Relaxed structures from a DFT study of one HCl molecule in amorphous SiO2

They can include metastable forms, forms that only their symmetry keeps from distorting, and reference structures, such as a clean host or a free molecule. Many lattices were held, and may come from another functional. Learned potentials proposed many of the starting structures, and made any amorphous part.

A cell of the film with one added HCl (1 Cl, 1 H, 72 O and 36 Si atoms), relaxed in r2SCAN+rVV10:
110
Lattice="11.3752 -0.1831 0.0838 -0.1831 11.777 0.3769 0.0838 0.3769 11.9592" pbc="T T T"
O 2.448 0.172 0.281
Si 6.571 1.867 0.264
Si 2.951 10.489 0.511
Si 1.828 1.611 0.697
O 10.874 10.851 0.67
O 5.27 1.688 1.208
O 7.764 2.407 1.189
Si 3.94 5.633 1.321
O 0.394 1.67 1.435
O 4.57 4.187 1.644
O 2.811 2.283 1.785
Si 9.656 5.677 1.753
O 4.995 6.687 1.916
O 3.471 9.977 1.934
O 2.476 5.824 1.959
O 9.102 9.675 2.007
Si 4.336 2.663 2.106
O 11.223 5.496 2.112
Si 10.577 10.305 2.175
O 8.801 4.46 2.382
O 9.123 7.046 2.371
O 6.847 8.417 2.447
Si 8.33 2.934 2.596
O 0.255 9.358 2.57
Si 8.432 8.427 2.751
Si 10.986 1.265 2.907
O 9.558 1.97 2.927
Si 1.186 5.848 2.923
Si 5.67 7.511 3.098
O 10.606 11.436 3.343
Si 3.721 9.779 3.495
O 4.662 2.537 3.691
O 7.252 2.817 3.8
O 1.153 7.229 3.772
O 4.563 8.438 3.797
O 1.313 4.599 3.954
Si 0.918 8.82 3.955
O 4.591 11.026 4.044
O 0.412 2.091 4.077
O 6.297 6.56 4.248
O 2.301 9.614 4.239
O 8.734 8.643 4.312
Si 5.948 2.381 4.671
Si 0.411 3.552 4.789
O 10.283 3.99 4.982
O 7.078 10.509 5.049
O -0.019 9.131 5.214
O 5.998 0.879 5.255
Si 5.597 11.099 5.314
O 8.604 6.037 5.352
Si 7.114 6.635 5.642
Si 8.03 9.33 5.581
O 5.863 3.286 6.015
Si 9.442 4.847 6.061
O 0.972 3.36 6.288
O 7.167 8.13 6.26
O 4.987 10.152 6.472
O 9.194 9.842 6.562
Si 10.743 9.382 6.718
O 8.347 3.884 6.773
O 6.42 5.71 6.768
Si 6.766 4.149 7.033
O 10.459 5.482 7.136
O 2.71 11.082 7.162
O 0.117 10.827 7.281
O 2.983 8.464 7.384
Si 3.758 9.902 7.475
Si 0.643 2.589 7.652
O 10.837 8.097 7.684
O 1.525 1.255 7.763
O 10.446 1.92 7.867
O 1.343 6.481 8.039
Si 1.401 11.438 8.039
Si 11.109 6.573 8.13
O 6.491 3.853 8.601
Si 2.53 7.443 8.579
H 5.263 2.493 8.878
O 0.931 3.559 8.917
O 4.292 9.975 8.977
O 3.857 6.694 9.13
Cl 4.416 1.555 9.156
Si 9.958 1.267 9.27
O 8.374 0.95 9.36
O 1.606 10.77 9.501
O 10.384 6.455 9.569
O 1.84 8.193 9.849
O 10.569 11.661 9.953
Si 6.912 4.489 10.056
O 6.489 10.673 10.127
O 8.519 4.711 10.171
O 6.137 5.896 10.252
Si 0.397 3.376 10.444
Si 4.81 6.813 10.446
Si 5.083 9.931 10.359
O 10.468 2.213 10.489
Si 1.255 9.537 10.489
Si 9.858 5.47 10.728
O 5.248 8.354 10.74
O 11.021 9.299 10.847
Si 7.521 11.683 10.816
O 6.399 3.376 11.099
O 11.142 4.551 11.108
Si 10.286 10.698 11.233
O 1.654 2.858 11.316
O 8.683 10.704 11.392
O 4.301 10.797 11.476
O 7.031 0.806 11.596
O 3.946 6.247 11.69
O 1.96 9.795 11.915
O 9.489 6.194 12.117

A cell of the film with one added HCl (1 Cl, 1 H, 72 O and 36 Si atoms), relaxed in r2SCAN+rVV10:
110
Lattice="11.3752 -0.1831 0.0838 -0.1831 11.777 0.3769 0.0838 0.3769 11.9592" pbc="T T T"
O 2.451 0.213 0.272
Si 6.553 1.877 0.269
Si 2.957 10.532 0.502
Si 1.821 1.642 0.706
O 10.885 10.858 0.668
O 5.259 1.672 1.221
O 7.741 2.445 1.183
Si 3.944 5.623 1.331
O 0.384 1.677 1.437
O 4.581 4.176 1.64
Si 9.654 5.662 1.746
O 2.802 2.299 1.804
O 5.005 6.673 1.92
O 3.502 10.016 1.914
O 2.482 5.805 1.975
O 9.12 9.661 1.99
Si 4.334 2.659 2.119
O 11.23 5.479 2.057
Si 10.591 10.295 2.167
O 8.815 4.453 2.412
O 9.15 7.036 2.377
O 6.869 8.404 2.401
Si 8.324 2.93 2.599
O 0.269 9.349 2.557
Si 8.447 8.416 2.733
Si 10.973 1.249 2.903
O 9.54 1.942 2.907
Si 1.168 5.826 2.904
Si 5.696 7.513 3.078
O 10.609 11.42 3.338
Si 3.736 9.783 3.474
O 4.662 2.526 3.7
O 7.252 2.798 3.806
O 1.109 7.203 3.758
O 4.606 8.462 3.77
O 1.253 4.566 3.922
Si 0.923 8.799 3.942
O 4.581 11.039 4.044
O 0.39 2.056 4.085
O 6.356 6.584 4.228
O 2.32 9.574 4.209
O 8.731 8.639 4.299
Si 5.948 2.368 4.68
Si 0.396 3.517 4.793
O 10.265 3.935 5.021
O 7.069 10.496 5.044
O 0.002 9.136 5.207
O 5.993 0.864 5.27
Si 5.589 11.088 5.311
O 8.637 6.019 5.363
Si 7.159 6.637 5.626
Si 8.041 9.332 5.572
Cl 3.434 5.648 5.665
O 5.875 3.274 6.019
Si 9.452 4.823 6.091
O 0.991 3.33 6.279
H 4.568 5.805 6.264
O 7.207 8.121 6.271
O 9.211 9.864 6.535
O 4.973 10.119 6.452
O 6.413 5.704 6.727
Si 10.756 9.392 6.706
O 8.344 3.89 6.818
Si 6.757 4.135 7.053
O 10.478 5.47 7.149
O 2.721 11.099 7.155
O 0.129 10.838 7.273
O 2.949 8.484 7.429
Si 3.752 9.904 7.473
Si 0.67 2.583 7.657
O 10.827 8.104 7.672
O 1.565 1.257 7.802
O 10.474 1.91 7.868
Si 1.412 11.438 8.041
O 1.307 6.491 8.115
Si 11.079 6.585 8.15
O 6.445 3.887 8.604
Si 2.517 7.443 8.613
O 0.953 3.564 8.915
O 4.32 10.021 8.959
O 3.861 6.699 9.135
Si 9.978 1.269 9.274
O 8.392 0.958 9.367
O 1.612 10.747 9.49
O 10.294 6.479 9.56
O 1.867 8.187 9.908
O 10.581 11.657 9.954
Si 6.864 4.48 10.059
O 6.492 10.698 10.134
O 8.479 4.679 10.185
O 6.129 5.911 10.283
Si 0.403 3.402 10.438
Si 5.081 9.958 10.355
O 10.492 2.216 10.489
Si 4.801 6.827 10.463
Si 1.264 9.539 10.508
Si 9.807 5.468 10.717
O 5.221 8.382 10.747
Si 7.535 11.696 10.825
O 11.029 9.297 10.859
O 6.336 3.365 11.098
O 11.123 4.578 11.066
Si 10.295 10.699 11.236
O 1.654 2.909 11.334
O 8.691 10.709 11.396
O 4.291 10.864 11.439
O 7.036 0.821 11.599
O 3.933 6.262 11.704
O 1.964 9.833 11.927
O 9.443 6.172 12.118

A cell of the film with one added HCl (1 Cl, 1 H, 72 O and 36 Si atoms), relaxed in r2SCAN+rVV10:
110
Lattice="11.3752 -0.1831 0.0838 -0.1831 11.777 0.3769 0.0838 0.3769 11.9592" pbc="T T T"
O 2.397 0.145 0.34
Si 6.576 1.879 0.278
Si 2.92 10.481 0.507
O 10.88 10.842 0.643
Si 1.81 1.609 0.71
O 5.269 1.685 1.215
O 7.747 2.465 1.201
Si 3.926 5.637 1.319
O 0.367 1.711 1.427
O 4.558 4.184 1.608
Si 9.679 5.689 1.746
O 2.804 2.279 1.788
O 5.018 6.677 1.877
O 3.518 9.947 1.893
O 2.497 5.831 2.026
O 9.113 9.69 1.993
Si 4.331 2.668 2.099
O 11.244 5.515 2.117
Si 10.591 10.313 2.156
O 8.835 4.475 2.398
O 9.136 7.059 2.355
O 6.857 8.432 2.411
Si 8.33 2.961 2.61
O 0.265 9.366 2.563
Si 8.441 8.437 2.721
Si 10.971 1.278 2.901
O 9.532 1.959 2.936
Si 1.187 5.858 2.957
Si 5.689 7.511 3.053
O 10.62 11.445 3.321
Si 3.748 9.769 3.461
O 4.66 2.566 3.685
O 7.251 2.859 3.815
O 1.148 7.243 3.797
O 4.581 8.423 3.774
O 1.289 4.611 3.991
Si 0.932 8.838 3.951
O 4.624 11.017 4.001
O 0.406 2.093 4.07
O 6.34 6.561 4.191
O 2.327 9.624 4.205
O 8.741 8.648 4.286
Si 5.942 2.409 4.673
Si 0.4 3.541 4.807
O 10.264 3.953 5.009
O 7.1 10.532 5.049
O 5.991 0.893 5.229
O 0.009 9.17 5.213
Si 5.607 11.112 5.286
O 8.629 6.043 5.353
Si 7.129 6.626 5.596
Si 8.056 9.346 5.551
O 5.845 3.297 6.024
Si 9.436 4.835 6.078
O 7.17 8.138 6.216
O 0.976 3.324 6.297
O 4.98 10.163 6.435
O 9.214 9.815 6.556
O 6.404 5.733 6.721
Si 10.769 9.369 6.731
O 8.32 3.904 6.79
Si 6.735 4.173 7.05
O 10.477 5.462 7.133
O 2.717 11.1 7.186
O 0.127 10.82 7.306
O 2.991 8.473 7.369
Si 3.766 9.909 7.457
Si 0.64 2.574 7.672
O 10.889 8.067 7.67
O 1.545 1.254 7.828
O 10.448 1.887 7.863
O 1.391 6.458 8.004
H 7.447 8.143 8.025
Si 11.153 6.539 8.125
Si 1.406 11.433 8.073
O 6.456 3.935 8.61
Si 2.551 7.442 8.562
O 0.898 3.564 8.93
O 4.337 9.973 8.944
O 3.888 6.723 9.126
Cl 7.986 8.169 9.204
Si 9.954 1.226 9.262
O 8.369 0.934 9.37
O 1.611 10.749 9.525
O 10.492 6.374 9.583
O 1.838 8.175 9.829
O 10.548 11.605 9.921
Si 6.877 4.502 10.074
O 8.492 4.732 10.194
O 6.438 10.731 10.175
O 6.085 5.887 10.367
Si 5.048 9.956 10.37
O 10.481 2.147 10.49
Si 0.382 3.341 10.46
Si 4.777 6.835 10.488
Si 1.25 9.504 10.497
Si 9.86 5.446 10.736
O 5.161 8.392 10.812
Si 7.523 11.685 10.847
O 11.015 9.262 10.852
O 6.385 3.343 11.083
O 11.096 4.477 11.17
Si 10.277 10.665 11.22
O 1.664 2.825 11.302
O 8.675 10.68 11.397
O 4.221 10.88 11.41
O 7.07 0.813 11.645
O 3.856 6.277 11.699
O 1.95 9.757 11.928
O 9.515 6.21 12.113

A cell of the film with one added HCl (1 Cl, 1 H, 72 O and 36 Si atoms), relaxed in r2SCAN+rVV10:
110
Lattice="11.3752 -0.1831 0.0838 -0.1831 11.777 0.3769 0.0838 0.3769 11.9592" pbc="T T T"
O 2.491 0.193 0.211
Si 6.589 1.852 0.29
Si 2.955 10.491 0.451
Si 1.895 1.608 0.725
O 10.815 10.814 0.713
O 7.835 2.404 1.134
O 5.336 1.69 1.297
Si 3.905 5.636 1.284
O 0.458 1.61 1.438
O 4.503 4.17 1.57
Si 9.637 5.739 1.722
O 2.861 2.194 1.87
O 2.448 5.842 1.946
O 4.997 6.654 1.877
O 3.462 9.943 1.863
Si 4.366 2.675 2.145
O 11.187 5.521 2.146
O 8.97 9.776 2.101
Si 10.477 10.346 2.234
O 8.719 4.553 2.325
O 9.108 7.135 2.28
Si 8.363 2.994 2.534
O 6.785 8.403 2.547
O 0.125 9.371 2.622
O 9.685 2.158 2.822
Si 8.379 8.453 2.788
Si 11.023 1.312 2.909
Si 1.168 5.879 2.931
Si 5.594 7.462 3.111
Si 3.678 9.744 3.43
O 10.538 11.5 3.373
O 4.705 2.647 3.728
O 7.289 2.793 3.727
O 1.143 7.268 3.765
O 4.427 8.354 3.759
O 4.624 10.945 3.943
O 1.313 4.646 3.983
Si 0.87 8.85 3.966
O 0.467 2.126 4.076
O 2.248 9.679 4.171
O 6.16 6.482 4.264
O 8.744 8.572 4.349
Si 6.019 2.359 4.647
Si 0.421 3.578 4.803
O 10.287 3.999 4.987
O 5.962 0.825 5.134
O 7.071 10.419 5.053
Si 5.59 11.039 5.239
O 8.503 5.963 5.264
O -0.017 9.138 5.268
Si 7.022 6.549 5.629
Si 8.002 9.232 5.614
Cl 8.983 0.908 5.675
O 6.026 3.178 6.038
Si 9.444 4.895 6.03
O 7.089 8.045 6.241
O 0.955 3.372 6.32
O 4.926 10.121 6.392
H 9.625 1.473 6.654
O 9.145 9.663 6.656
O 6.385 5.624 6.781
Si 10.736 9.399 6.764
O 8.443 3.952 6.889
O 10.486 5.674 6.979
Si 6.83 4.093 7.09
O 2.653 11.051 7.101
O 0.032 10.935 7.247
O 2.966 8.445 7.387
Si 3.724 9.89 7.425
Si 0.722 2.611 7.707
O 1.583 1.259 7.789
O 11.001 8.192 7.801
O 10.515 1.963 8.001
Si 1.37 11.437 8.001
O 1.353 6.437 8.064
Si 11.135 6.613 8.112
O 6.53 3.804 8.638
Si 2.538 7.415 8.583
O 4.304 10.034 8.908
O 1.042 3.561 8.973
O 3.881 6.678 9.101
Si 10.029 1.289 9.41
O 1.564 10.707 9.428
O 8.44 1.005 9.475
O 10.322 6.4 9.489
O 1.86 8.156 9.866
O 10.595 11.655 10.028
Si 6.9 4.441 10.085
O 6.488 10.736 10.076
O 8.513 4.652 10.253
O 6.138 5.866 10.276
Si 5.094 9.95 10.289
Si 4.827 6.813 10.422
Si 0.498 3.427 10.505
Si 1.236 9.506 10.459
O 10.603 2.219 10.6
Si 9.857 5.461 10.713
O 5.272 8.37 10.656
Si 7.53 11.682 10.841
O 11.007 9.262 10.852
O 6.348 3.337 11.124
O 11.189 4.603 11.091
Si 10.272 10.65 11.268
O 1.757 2.96 11.403
O 8.662 10.649 11.386
O 4.297 10.81 11.403
O 7.009 0.772 11.63
O 3.92 6.3 11.661
O 1.939 9.823 11.871
O 9.532 6.243 12.078

A cell of the film with one added HCl (1 Cl, 1 H, 72 O and 36 Si atoms), relaxed in r2SCAN+rVV10:
110
Lattice="11.3752 -0.1831 0.0838 -0.1831 11.777 0.3769 0.0838 0.3769 11.9592" pbc="T T T"
Si 6.421 1.892 0.23
O 2.364 0.168 0.325
Si 2.879 10.495 0.537
Si 1.711 1.603 0.713
O 10.905 10.824 0.683
O 5.085 1.607 1.102
O 7.424 2.697 1.186
Si 3.919 5.63 1.288
O 0.275 1.64 1.44
O 4.475 4.129 1.378
O 2.684 2.321 1.783
Si 9.715 5.596 1.817
O 5.126 6.54 1.838
O 9.299 9.386 1.893
O 3.442 9.963 1.931
Si 4.239 2.667 1.999
O -0.061 5.721 1.971
O 2.565 5.851 2.122
Si 10.66 10.204 2.173
O 6.933 8.332 2.339
O 9.032 4.267 2.42
O 9.229 1.627 2.616
Si 8.231 2.88 2.556
O 9.119 6.851 2.611
O 0.423 9.37 2.622
Si 10.749 1.175 2.827
Si 8.494 8.312 2.756
Si 1.202 5.829 2.979
Si 5.761 7.425 2.998
O 10.529 11.336 3.329
Si 3.798 9.697 3.458
O 4.689 2.695 3.552
O 4.623 8.331 3.659
O 7.27 2.836 3.861
O 1.235 4.524 3.946
O 1.113 7.179 3.877
O 4.755 10.908 3.928
Si 1.004 8.789 4.027
O 11.303 1.993 4.096
O 6.399 6.536 4.191
Cl 2.417 0.774 4.349
O 8.69 8.773 4.279
O 2.446 9.469 4.317
Si 5.881 2.464 4.626
Si 0.227 3.565 4.768
O 10.196 4.169 5.012
O 5.812 0.952 5.193
O 7.123 10.687 5.194
O 0.051 9.176 5.26
Si 5.583 11.152 5.29
O 8.619 6.233 5.543
Si 8.011 9.41 5.584
Si 7.072 6.723 5.652
H 2.479 11.813 5.779
O 5.75 3.369 5.964
Si 9.366 4.935 6.149
O 0.821 3.264 6.241
O 7.043 8.249 6.188
O 4.872 10.213 6.405
O 9.199 9.809 6.583
O 8.219 3.956 6.734
O 6.308 5.8 6.726
Si 10.741 9.353 6.753
Si 6.638 4.232 7.002
O 10.391 5.406 7.298
O 2.649 11.095 7.266
O 2.929 8.482 7.411
O 0.085 10.783 7.385
Si 3.728 9.904 7.482
Si 0.536 2.562 7.648
O 10.796 8.049 7.691
O 1.469 1.26 7.835
O 10.356 1.854 7.868
O 1.287 6.471 8.106
Si 11.048 6.55 8.222
Si 1.328 11.439 8.16
O 6.383 3.971 8.561
Si 2.479 7.448 8.601
O 0.804 3.556 8.906
O 4.328 10.013 8.95
O 3.821 6.714 9.125
Si 9.882 1.225 9.284
O 8.304 0.909 9.387
O 1.584 10.784 9.608
O 10.308 6.487 9.66
O 1.811 8.205 9.873
Si 6.782 4.487 10.046
O 10.515 11.631 9.979
O 8.389 4.742 10.24
O 6.437 10.695 10.232
Si 0.288 3.363 10.442
O 6.012 5.882 10.366
Si 5.023 9.958 10.386
O 10.37 2.189 10.493
Si 4.717 6.845 10.478
Si 1.211 9.518 10.553
Si 9.746 5.476 10.79
O 5.174 8.386 10.761
O 10.974 9.273 10.874
Si 7.492 11.687 10.902
O 6.244 3.271 10.959
O 11.024 4.524 11.124
O 1.543 2.828 11.31
Si 10.255 10.679 11.275
O 4.188 10.855 11.441
O 8.657 10.712 11.469
O 7.06 0.834 11.695
O 3.763 6.384 11.701
O 1.909 9.759 11.979
O 9.432 6.186 12.208

A cell of the film with one added HCl (1 Cl, 1 H, 72 O and 36 Si atoms), relaxed in r2SCAN+rVV10:
110
Lattice="11.3752 -0.1831 0.0838 -0.1831 11.777 0.3769 0.0838 0.3769 11.9592" pbc="T T T"
O 2.53 0.193 0.196
Si 6.619 1.838 0.283
Si 2.996 10.492 0.441
Si 1.929 1.607 0.709
O 10.852 10.813 0.689
O 7.843 2.399 1.151
O 5.353 1.666 1.271
Si 3.946 5.619 1.283
O 0.489 1.601 1.414
O 4.548 4.153 1.56
Si 9.67 5.715 1.719
O 2.888 2.189 1.863
O 2.483 5.812 1.932
O 5.029 6.633 1.899
O 3.503 9.951 1.857
Si 4.398 2.655 2.129
O 11.221 5.487 2.134
O 9.02 9.764 2.085
Si 10.523 10.343 2.209
O 8.741 4.545 2.339
O 9.164 7.123 2.27
Si 8.394 2.981 2.543
O 6.834 8.389 2.511
O 0.177 9.369 2.593
O 9.726 2.153 2.806
Si 8.425 8.44 2.762
Si 11.065 1.305 2.889
Si 1.203 5.853 2.916
Si 5.645 7.464 3.107
Si 3.72 9.751 3.423
O 10.583 11.491 3.354
O 4.752 2.618 3.708
O 1.182 7.254 3.732
O 7.346 2.769 3.762
O 4.489 8.374 3.752
Si 0.915 8.834 3.934
O 4.646 10.964 3.948
O 1.347 4.635 3.981
O 0.517 2.115 4.05
O 2.29 9.662 4.161
O 6.226 6.514 4.276
O 8.774 8.56 4.33
Si 6.047 2.345 4.652
Si 0.459 3.557 4.798
O 10.32 3.974 4.973
O 7.09 10.406 5.041
O 5.995 0.817 5.164
O 0.02 9.114 5.234
Si 5.614 11.037 5.242
O 8.563 5.957 5.275
Cl 9.106 1.028 5.624
Si 7.088 6.551 5.64
Si 8.039 9.232 5.585
O 6.021 3.188 6.027
Si 9.478 4.855 6.031
O 1 3.361 6.309
O 7.183 8.042 6.274
O 4.961 10.101 6.387
O 9.202 9.757 6.586
H 9.135 11.659 6.551
Si 10.787 9.377 6.73
O 6.426 5.628 6.779
O 8.449 3.92 6.859
O 10.518 5.603 7.006
Si 6.845 4.086 7.079
O 2.695 11.046 7.094
O 0.084 10.901 7.232
O 2.99 8.439 7.383
Si 3.757 9.879 7.421
Si 0.735 2.6 7.695
O 1.61 1.251 7.77
O 10.962 8.152 7.752
O 10.548 1.972 8.002
Si 1.41 11.434 7.993
O 1.374 6.443 8.057
Si 11.151 6.585 8.11
O 6.547 3.797 8.627
Si 2.565 7.409 8.581
O 4.34 10.02 8.902
O 1.091 3.55 8.96
O 3.91 6.674 9.101
Si 10.064 1.291 9.384
O 1.602 10.702 9.42
O 8.473 1.003 9.473
O 10.35 6.406 9.498
O 1.887 8.152 9.863
O 10.613 11.638 9.994
Si 6.931 4.428 10.072
O 6.524 10.736 10.061
O 8.545 4.639 10.229
O 6.172 5.855 10.266
Si 5.135 9.944 10.282
Si 4.865 6.807 10.416
Si 0.536 3.41 10.486
Si 1.272 9.505 10.455
O 10.65 2.19 10.601
O 5.317 8.364 10.648
Si 9.887 5.443 10.704
O 11.043 9.257 10.842
Si 7.569 11.679 10.833
O 6.389 3.323 11.114
O 11.22 4.586 11.069
Si 10.303 10.648 11.245
O 1.799 2.963 11.391
O 8.694 10.635 11.374
O 4.338 10.803 11.395
O 7.051 0.759 11.631
O 3.967 6.3 11.664
O 1.979 9.82 11.865
O 9.552 6.207 12.077

A cell of the film with one added HCl (1 Cl, 1 H, 72 O and 36 Si atoms), relaxed in r2SCAN+rVV10:
110
Lattice="11.7281 0.0129 -0.0083 0.0129 11.4017 0.174 -0.0083 0.174 11.5722" pbc="T T T"
Si 3.394 1.832 0.231
Si 11.463 8.781 0.218
O 2.458 0.525 0.271
Si 2.349 10.314 0.255
O 3.634 5.282 0.398
Si 5.239 5.381 0.515
O 0.783 9.961 0.489
O 8.79 6.44 0.839
O 7.83 11.143 0.937
O 11.368 3.279 1.023
O 3.21 9.471 1.354
O 10.864 8.028 1.533
O 5.849 9.42 1.549
O 3.841 2.453 1.668
Si 9.368 7.491 1.929
Si 7.334 9.964 1.93
O 8.361 8.739 2.037
O 5.467 5.635 2.101
Si 4.47 9.846 2.296
Si 0.075 3.666 2.529
O 4.395 11.43 2.471
Si 4.514 1.52 2.814
O 1.608 3.25 2.775
O 11.657 5.269 2.886
O 6.098 1.772 3.044
O 8.713 1.365 3.327
O 9.488 6.682 3.33
O 7.174 10.665 3.383
O 10.818 2.856 3.478
Si 4.913 5.549 3.634
Si 7.245 0.796 3.681
O 3.821 4.377 3.797
O 4.431 9.3 3.805
Cl 0.785 10.915 3.943
Si 2.703 3.222 3.971
Si 10.816 6.052 4.03
O 3.576 1.844 4.093
Si 9.423 2.556 4.172
O 8.326 3.762 4.178
O 4.156 6.84 4.245
H 1.554 9.971 4.371
O 6.254 5.397 4.519
O 11.514 7.309 4.803
Si 4.109 8.264 4.986
Si 7.31 4.447 5.248
O 10.5 4.984 5.224
O 7.033 0.795 5.275
O 1.818 3.342 5.315
O 2.622 8.661 5.543
O 9.739 2.113 5.688
O 6.436 3.296 5.975
O 9.6 8.826 5.973
Si 10.92 7.908 6.202
O 5.096 8.349 6.27
O 8.177 5.266 6.354
Si 6.673 1.789 6.49
Si 9.771 5.274 6.662
Si 2.066 3.68 6.86
O 2.254 5.293 6.926
O 0.403 8.672 6.948
O 9.35 11.143 6.895
Si 9.377 1.297 7.034
Si 2.008 8.813 7.046
O 5.33 1.233 7.145
O 10.336 6.707 7.128
O 7.193 9.564 7.133
Si 8.811 9.658 7.12
O 3.399 2.982 7.395
O 7.909 1.776 7.538
Si 5.808 8.868 7.634
O 2.386 10.218 7.747
O 0.851 3.221 7.804
O 10.119 4.195 7.796
O 2.712 7.656 7.963
O 10.502 1.628 8.135
Si 4.378 2.007 8.188
Si 2.236 6.151 8.286
Si 11.116 3.095 8.438
O 4.873 9.906 8.477
O 9.302 9.141 8.581
O 6.137 7.633 8.655
O 0.714 6.244 8.825
O 3.556 0.801 8.891
Si 3.459 10.588 8.919
O 5.322 2.937 9.141
O 3.084 5.375 9.43
O 11.189 3.261 10.034
O 7.891 6.11 9.986
O 8.483 11.203 10.042
Si 6.82 7.337 10.1
Si 8.871 9.622 10.059
O 10.431 6.166 10.435
Si 0.264 6.411 10.36
O 2.902 10.075 10.355
O 7.611 8.705 10.555
O 7.32 2.035 10.709
Si 5.885 2.745 10.657
O 2.687 3.195 10.945
Si 2.624 4.816 10.898
O 0.562 7.904 10.881
O 10.137 9.487 11.032
Si 8.327 0.844 11.113
Si 9.03 5.738 11.074
O 4.856 1.626 11.233
O 1.141 5.361 11.229
O 5.765 6.834 11.229
Si 10.339 3.092 11.403
O 9.107 4.163 11.417
O 9.717 1.595 11.504
O 5.872 4.164 11.475

A cell of the film with one added HCl (1 Cl, 1 H, 72 O and 36 Si atoms), relaxed in r2SCAN+rVV10:
110
Lattice="11.7281 0.0129 -0.0083 0.0129 11.4017 0.174 -0.0083 0.174 11.5722" pbc="T T T"
Si 3.392 1.831 0.238
Si 11.462 8.783 0.221
Si 2.35 10.311 0.249
O 2.457 0.522 0.269
O 3.64 5.279 0.429
Si 5.248 5.383 0.513
O 0.786 9.959 0.507
O 8.784 6.433 0.842
O 7.832 11.147 0.942
O 11.36 3.283 1.025
O 3.218 9.472 1.343
O 10.857 8.026 1.531
O 5.846 9.432 1.555
O 3.843 2.447 1.674
Si 9.362 7.487 1.93
Si 7.333 9.967 1.932
O 8.357 8.738 2.033
O 5.506 5.638 2.094
Si 4.464 9.846 2.306
Si 0.069 3.67 2.531
O 4.375 11.43 2.488
Si 4.51 1.519 2.828
O 1.603 3.252 2.77
O 11.654 5.273 2.892
O 6.094 1.764 3.058
O 8.711 1.369 3.336
O 9.486 6.686 3.333
O 7.182 10.662 3.389
O 10.812 2.863 3.482
Si 4.929 5.553 3.618
Si 7.247 0.792 3.691
O 3.835 4.38 3.757
O 4.431 9.3 3.813
Si 2.706 3.244 3.961
Si 10.813 6.056 4.037
O 3.57 1.86 4.103
Si 9.414 2.571 4.173
O 8.322 3.78 4.16
O 4.167 6.84 4.221
O 6.252 5.399 4.526
O 11.51 7.311 4.811
Cl 0.7 0.161 4.953
Si 4.109 8.252 4.985
Si 7.31 4.448 5.246
O 10.497 4.987 5.229
O 7.038 0.785 5.285
O 1.832 3.413 5.306
O 2.634 8.592 5.571
O 9.703 2.147 5.698
O 6.445 3.289 5.97
O 9.613 8.84 5.98
Si 10.923 7.908 6.213
H 1.44 11.471 6.185
O 5.118 8.339 6.257
O 8.173 5.262 6.357
Si 6.677 1.784 6.496
Si 9.765 5.277 6.666
Si 2.076 3.713 6.858
O 9.351 11.156 6.899
Si 9.374 1.31 7.038
O 2.291 5.32 6.955
O 0.409 8.644 6.981
Si 2.015 8.788 7.049
O 5.327 1.232 7.141
O 10.325 6.71 7.134
O 7.2 9.572 7.138
Si 8.818 9.669 7.124
O 3.391 2.975 7.383
O 7.904 1.772 7.556
Si 5.814 8.865 7.624
O 2.381 10.227 7.717
O 0.85 3.244 7.787
O 10.114 4.203 7.807
O 2.718 7.678 8.027
O 10.514 1.639 8.127
Si 4.374 2.007 8.181
Si 2.253 6.163 8.323
Si 11.122 3.107 8.435
O 4.864 9.9 8.461
O 9.31 9.15 8.584
O 6.142 7.637 8.651
O 0.722 6.229 8.842
O 3.546 0.798 8.875
Si 3.454 10.585 8.906
O 5.314 2.935 9.137
O 3.096 5.381 9.465
O 11.201 3.263 10.033
O 7.894 6.113 9.983
O 8.479 11.205 10.043
Si 6.823 7.339 10.095
Si 8.873 9.626 10.061
O 2.883 10.075 10.338
O 10.434 6.172 10.447
Si 0.267 6.412 10.374
O 7.615 8.705 10.555
O 7.315 2.034 10.71
Si 5.88 2.745 10.652
Si 2.626 4.821 10.929
O 0.563 7.911 10.881
O 2.68 3.199 10.963
O 10.14 9.498 11.035
Si 8.325 0.846 11.114
Si 9.029 5.738 11.074
O 4.849 1.627 11.228
O 5.762 6.834 11.218
O 1.144 5.373 11.257
Si 10.341 3.094 11.398
O 9.106 4.161 11.404
O 9.717 1.597 11.496
O 5.87 4.165 11.465
